Relaxed crystal structures

Ga2GeO5 (Cmcm), relaxed in HSE06:
{"group": "Cmcm", "cell": {"a": 3.641, "b": 9.771, "c": 9.598}, "sites": [["Ga", "8f", 0, 0.1327, 0.0677], ["Ge", "4c", 0, 0.8149, 0.25], ["O", "4c", 0, 0.2569, 0.25], ["O", "8f", 0, 0.0551, 0.6156], ["O", "8f", 0, 0.3108, 0.5897]]}
